Relaxed structures: V4Pd

Films of V4Pd with (010) faces were cut to different thicknesses. Each has the bulk's composition, and bare surfaces. Indices refer to the conventional cell of the ordered crystal (Fmmm). On the cubic axes of the simpler crystal in which V and Pd aren't told apart, (010) is of the type {110}. The in-plane lattice was held at the bulk's, and all atoms relaxed.

V4Pd (Fmmm), relaxed in r2SCAN+D3(BJ)-ATM:
{"group": "Fmmm", "cell": {"a": 3.086, "b": 4.267, "c": 20.419}, "sites": [["Pd", "4a", 0, 0, 0], ["V", "8i", 0, 0, 0.1999], ["V", "8i", 0, 0, 0.3956]]}

The (010) surface of V4Pd (Fmmm), 4.2 Å film, relaxed in r2SCAN:
10
Lattice="10.3514 -0.0141 0 -0.4593 3.0634 0 0 0 15.1219" pbc="T T F"
V 6.015 0.902 6.539
Pd -0.23 1.532 6.467
V 3.877 2.147 6.539
V 2.209 0.331 6.646
V 7.684 2.718 6.646
V 7.913 1.186 8.476
V 1.979 1.863 8.476
V 4.107 0.616 8.583
V 5.785 2.434 8.583
Pd 0 0 8.655

The (010) surface of V4Pd (Fmmm), 4.2 Å film, relaxed in PBEsol:
10
Lattice="10.3274 0.0001 0 -0.4541 3.0286 0 0 0 15.1219" pbc="T T F"
V 6.003 0.9 6.539
Pd -0.227 1.514 6.471
V 3.87 2.129 6.539
V 2.204 0.33 6.643
V 7.669 2.698 6.643
V 7.896 1.184 8.478
V 1.977 1.845 8.478
V 4.097 0.614 8.583
V 5.776 2.414 8.583
Pd 0 0 8.651

The (010) surface of V4Pd (Fmmm), 4.2 Å film, relaxed in r2SCAN+D3(BJ)-ATM:
10
Lattice="10.3254 -0.0123 0 -0.4576 3.0523 0 0 0 15.1219" pbc="T T F"
V 6 0.9 6.533
Pd -0.229 1.526 6.466
V 3.867 2.14 6.533
V 2.204 0.33 6.643
V 7.664 2.709 6.643
V 7.892 1.183 8.479
V 1.975 1.857 8.479
V 4.096 0.614 8.589
V 5.772 2.426 8.589
Pd 0 0 8.656

The (010) surface of V4Pd (Fmmm), 6.4 Å film, relaxed in r2SCAN:
15
Lattice="10.3514 -0.0141 0 -0.4593 3.0634 0 0 0 17.2437" pbc="T T F"
Pd -0.23 1.532 6.424
V 6.046 0.907 6.538
V 3.846 2.143 6.538
V 2.182 0.327 6.63
V 7.71 2.722 6.63
Pd 0 0 8.622
V 4.083 0.612 8.622
V 8.01 1.201 8.622
V 1.882 1.848 8.622
V 5.809 2.437 8.622
V 2.182 0.327 10.613
V 7.71 2.722 10.613
V 6.046 0.907 10.706
V 3.846 2.143 10.706
Pd -0.23 1.532 10.82

The (010) surface of V4Pd (Fmmm), 6.4 Å film, relaxed in PBEsol:
15
Lattice="10.3274 0.0001 0 -0.4541 3.0286 0 0 0 17.2437" pbc="T T F"
Pd -0.227 1.514 6.434
V 2.169 0.325 6.64
V 6.037 0.905 6.561
V 3.836 2.123 6.561
V 7.704 2.703 6.64
Pd 0 0 8.622
V 4.074 0.611 8.622
V 7.993 1.198 8.622
V 1.88 1.83 8.622
V 5.799 2.418 8.622
V 2.169 0.325 10.603
V 7.704 2.703 10.603
V 6.037 0.905 10.683
V 3.836 2.123 10.683
Pd -0.227 1.514 10.809

The (010) surface of V4Pd (Fmmm), 6.4 Å film, relaxed in r2SCAN+D3(BJ)-ATM:
15
Lattice="10.3254 -0.0123 0 -0.4576 3.0523 0 0 0 17.2437" pbc="T T F"
Pd -0.229 1.526 6.424
V 6.032 0.904 6.54
V 3.836 2.136 6.54
V 2.175 0.326 6.633
V 7.693 2.714 6.633
Pd 0 0 8.622
V 4.073 0.611 8.622
V 7.991 1.198 8.622
V 1.877 1.842 8.622
V 5.795 2.429 8.622
V 2.175 0.326 10.611
V 7.693 2.714 10.611
V 6.032 0.904 10.704
V 3.836 2.136 10.704
Pd -0.229 1.526 10.819

The (010) surface of V4Pd (Fmmm), 8.5 Å film, relaxed in r2SCAN:
20
Lattice="10.3514 -0.0141 0 -0.4593 3.0634 0 0 0 19.3656" pbc="T T F"
Pd -0.23 1.532 6.367
V 6.053 0.908 6.59
V 3.839 2.142 6.59
V 2.18 0.327 6.669
V 7.712 2.722 6.669
Pd 0 0 8.575
V 4.063 0.609 8.636
V 8.029 1.204 8.615
V 1.863 1.846 8.615
V 5.829 2.44 8.636
V 6.059 0.908 10.73
V 3.833 2.141 10.73
V 2.093 0.314 10.751
Pd -0.23 1.532 10.791
V 7.799 2.735 10.751
V 7.941 1.191 12.697
V 1.951 1.859 12.697
V 4.069 0.61 12.775
V 5.823 2.439 12.775
Pd 0 0 12.998

The (010) surface of V4Pd (Fmmm), 8.5 Å film, relaxed in PBEsol:
20
Lattice="10.3274 0.0001 0 -0.4541 3.0286 0 0 0 19.3656" pbc="T T F"
Pd -0.227 1.514 6.387
V 6.044 0.906 6.624
V 3.829 2.122 6.624
V 2.166 0.325 6.681
V 7.707 2.704 6.681
Pd 0 0 8.584
V 4.054 0.608 8.646
V 8.012 1.201 8.623
V 1.861 1.827 8.623
V 5.819 2.421 8.646
V 2.088 0.313 10.742
V 6.046 0.907 10.72
V 3.827 2.122 10.72
V 7.785 2.716 10.742
Pd -0.227 1.514 10.782
V 4.057 0.608 12.741
V 7.934 1.19 12.684
V 1.939 1.839 12.684
V 5.817 2.42 12.741
Pd 0 0 12.978

The (010) surface of V4Pd (Fmmm), 8.5 Å film, relaxed in r2SCAN+D3(BJ)-ATM:
20
Lattice="10.3254 -0.0123 0 -0.4576 3.0523 0 0 0 19.3656" pbc="T T F"
Pd -0.229 1.526 6.368
V 6.037 0.905 6.595
V 3.83 2.135 6.595
V 2.173 0.326 6.676
V 7.695 2.714 6.676
Pd 0 0 8.576
V 4.054 0.608 8.639
V 8.009 1.201 8.621
V 1.859 1.839 8.621
V 5.814 2.432 8.639
V 2.088 0.313 10.744
V 6.043 0.906 10.726
V 3.825 2.134 10.726
V 7.78 2.727 10.744
Pd -0.229 1.526 10.789
V 7.924 1.188 12.69
V 1.944 1.852 12.69
V 4.059 0.609 12.77
V 5.809 2.431 12.77
Pd 0 0 12.997
